Relaxed structures from a DFT study of these cases:
- an As dangling bond (backed by two Ga and one In) with added H near the interface of Al2O3 on In0.5Ga0.5As(110)
- an As dangling bond (backed by two Ga and one In) near the interface of Al2O3 on In0.5Ga0.5As(110)

They can include metastable forms and reference structures, such as a clean host or a free molecule. Learned potentials proposed many of the starting structures, and made any amorphous part.

A periodic cell (Al60As54Ga30H4In24O90, charge -2), relaxed in HSE06:
262
Lattice="11.849 0 0 0 12.4576 0 0.4713 -0.3127 30.4117" pbc="T T T"
As 1.814 4.382 0.157
As 1.669 8.411 0.182
As 7.362 8.478 0.17
Ga 9.341 2.449 0.412
As 7.575 4.306 0.42
As 1.913 0.326 0.512
Ga 3.202 6.442 0.52
As 7.947 0.095 0.633
Ga 3.288 2.52 0.632
Ga 8.762 6.546 0.561
Ga 8.968 10.258 0.596
Ga 2.801 10.457 0.795
H 8.857 0.307 1.828
In 0.342 4.303 2.337
As 10.433 6.327 2.439
In 0.259 8.374 2.388
In 6.11 0.086 2.502
In 0.173 0.202 2.499
In 6.113 8.415 2.462
As 10.529 10.462 2.525
As 4.64 2.242 2.642
As 10.493 2.313 2.631
In 6.14 4.373 2.588
As 4.495 6.385 2.643
As 4.5 10.492 2.574
As 1.773 0.121 4.603
As 7.715 0.119 4.606
Ga 3.142 2.209 4.634
As 1.785 4.295 4.568
As 7.748 4.294 4.643
Ga 9.125 6.36 4.572
As 1.762 8.403 4.573
As 7.734 8.431 4.551
Ga 3.122 10.488 4.632
Ga 9.11 10.506 4.576
Ga 9.104 2.209 4.655
Ga 3.168 6.36 4.678
In 0.194 4.245 6.645
In 0.182 8.41 6.649
In 6.146 8.4 6.642
In 0.194 0.105 6.684
In 6.129 0.099 6.686
As 4.521 2.175 6.715
As 10.446 2.173 6.739
In 6.123 4.254 6.695
As 4.535 6.333 6.732
As 10.453 6.326 6.68
As 4.532 10.472 6.672
As 10.443 10.489 6.676
As 1.766 8.387 8.74
As 7.72 8.38 8.748
Ga 3.153 10.453 8.726
Ga 9.075 10.47 8.743
As 1.782 0.075 8.769
As 7.698 0.084 8.791
Ga 3.145 2.16 8.79
Ga 9.081 2.153 8.797
As 1.768 4.232 8.757
As 7.708 4.224 8.788
Ga 3.139 6.312 8.765
Ga 9.086 6.301 8.761
In 0.186 0.055 10.85
As 4.517 6.276 10.814
In 6.118 8.342 10.823
In 0.178 8.37 10.828
As 4.541 10.429 10.764
As 10.416 10.443 10.825
In 6.098 0.071 10.87
As 4.495 2.132 10.888
As 10.432 2.133 10.875
In 0.195 4.197 10.858
In 6.106 4.2 10.86
As 10.443 6.276 10.858
Ga 3.211 10.411 12.831
Ga 8.971 10.435 12.848
As 1.795 -0.004 12.921
Ga 9.031 2.111 12.93
As 1.81 4.177 12.934
Ga 3.159 6.265 12.868
Ga 9.056 6.258 12.934
As 1.801 8.349 12.88
As 7.662 8.31 12.936
As 7.634 0.069 12.983
Ga 3.162 2.083 13.004
As 7.655 4.194 12.973
As 4.643 10.456 14.832
In 11.895 -0.056 14.878
As 10.49 2.106 14.928
In 12.013 8.396 14.932
As 10.313 10.348 14.874
In 12.068 4.159 15.006
As 4.413 6.234 14.986
As 10.484 6.249 14.982
In 6.059 8.278 15.037
As 4.487 2.054 15.149
In 6.021 4.151 15.056
In 6.289 0.058 15.286
Ga 2.632 6.467 16.718
Ga 3.114 10.36 16.717
As 1.664 -0.082 16.907
As 7.906 3.934 16.909
Ga 2.827 2.044 17.038
Ga 9.044 6.103 16.992
Ga 8.969 10.31 16.962
As 1.459 8.545 17.133
Ga 9.517 1.872 17.202
As 7.599 8.144 17.179
As 1.486 4.26 17.301
As 7.836 0.03 17.434
H 4.107 10.515 17.948
H 7.105 4.067 18.18
O 10.724 2.752 18.425
O 3.584 6.609 18.36
O 10.311 9.961 18.365
O 9.974 5.512 18.816
O 3.394 1.449 18.891
Al 11.3 4.354 19.012
O 10.471 0.412 19.097
O 5.028 4.055 19.16
Al 2.094 0.115 19.293
Al 10.989 11.295 19.302
Al 3.842 5.27 19.447
O 5.194 8.979 19.527
Al 3.857 7.838 19.595
Al 7.038 8.416 19.672
O 8.738 7.6 19.811
Al 9.719 9.06 19.794
O 0.821 11.151 19.755
O 8.047 9.831 19.868
Al 11.118 1.771 19.982
Al 4.059 2.651 20
O 6.296 11.57 20.063
O 1.089 1.357 20.233
O 2.807 4.058 20.212
Al 9.008 5.979 20.236
O 3.231 11.24 20.229
Al 4.905 10.58 20.271
O 5.934 2.24 20.375
O 0.786 5.737 20.424
O 2.303 8.379 20.362
Al 6.255 3.958 20.455
O 7.373 5.316 20.55
O 4.542 6.511 20.539
Al 1.91 10.118 20.63
O 11.004 3.584 20.674
O 11.216 8.462 20.736
Al 6.32 0.64 20.843
O 10.088 10.708 20.846
Al 0.801 7.405 20.944
Al 8.135 11.166 20.949
O 8.041 0.484 21.206
O 6.741 7.897 21.447
Al 1.692 4.613 21.468
Al 5.927 6.293 21.648
O 10.573 1.197 21.733
O 3.579 2.124 21.683
Al 1.877 1.774 21.754
O 9.878 5.9 21.819
O 5.419 4.496 21.915
O 5.055 10.049 22.001
O 5.152 0.314 22.067
Al 11.147 9.899 22.064
Al 10.308 4.176 22.201
O 1.114 9.858 22.182
Al 8.9 1.418 22.379
O 1.184 3.194 22.475
O 8.863 3.196 22.629
Al 6.523 9.234 22.616
O 7.756 10.539 22.587
O 2.633 5.419 22.716
O 0.564 7.069 22.733
O 1.379 0.473 22.823
Al 11.47 0.395 23.018
Al 4.884 1.903 23.011
Al 10.624 7.142 22.972
Al 4.699 11.434 23.088
O 5.169 6.532 23.208
O 10.334 8.855 23.243
O 6.634 2.06 23.319
Al 4.312 4.953 23.376
O 11.037 11.227 23.368
O 3.07 11.039 23.608
O 11.225 4.341 23.672
Al 1.936 9.702 23.791
O 8.92 0.477 23.915
Al 1.946 6.596 23.915
O 2.864 8.182 23.891
Al 7.61 3.304 24.032
O 4.322 3.332 24.102
O 6.126 8.632 24.212
O 6.023 11.446 24.235
Al 2.394 0.241 24.329
O 4.175 0.753 24.307
O 11.254 1.558 24.329
Al 0.588 2.931 24.258
Al 7.795 11.521 24.289
Al 4.483 7.589 24.419
O 10.07 6.593 24.534
O 6.873 4.677 24.684
Al 10.672 10.049 24.671
O 2.053 2.01 24.856
O 3.548 5.944 24.905
O 0.565 9.472 24.901
O 8.873 10.305 25.068
Al 9.752 1.415 25.229
Al 11.23 5.241 25.215
O 8.741 2.853 25.367
O 0.882 6.297 25.367
Al 5.478 0.116 25.548
Al 3.621 2.539 25.531
O 1.801 11.869 25.691
O 12.093 3.734 25.819
Al 6.503 8.339 25.912
O 7.271 0.055 25.988
Al 9.223 6.926 26.046
O 7.475 6.865 26.11
O 4.817 7.963 26.159
Al 6.748 5.18 26.325
O 4.848 1.592 26.526
O 4.597 11.282 26.471
Al 3.689 5.423 26.605
O 10.835 10.39 26.562
O 2.908 3.8 26.689
O 10.179 5.61 26.679
Al 0.749 9.729 26.7
O 2.537 9.487 26.758
Al 8.828 10.002 26.824
O 7.009 9.671 26.94
Al 2.837 11.282 26.94
O 9.918 1.343 26.965
O 5.261 5.243 27.111
Al 1.131 6.657 27.118
O 9.421 8.307 27.128
Al 8.782 2.903 27.188
Al 1.237 3.538 27.274
O 2.84 6.773 27.438
O 7.534 4.148 27.535
O 12.094 8.107 27.518
Al 3.686 8.375 27.48
Al 7.707 0.159 27.715
Al 5.621 10.524 27.733
O 0.644 5.147 27.944
O 8.946 11.363 27.947
O 0.985 11.036 27.982
O 3.082 0.206 28.105
O 0.821 2.028 28.095
Al 4.716 0.949 28.2
O 7.719 1.832 28.216
O 10.191 3.491 28.178
Al 10.741 5.125 28.27
Al 10.846 11.142 28.268
O 6.07 12.126 28.401
Al 10.89 1.811 28.512
Al 10.599 8.136 28.511
O 4.606 9.401 28.535
Al 1.307 0.265 28.712
Al 6.706 3.16 28.905
O 11.328 0.168 29.017
O 5.154 2.279 29.291
O 10.386 6.526 29.267
O 10.555 9.694 29.321
H 4.796 6.175 29.827
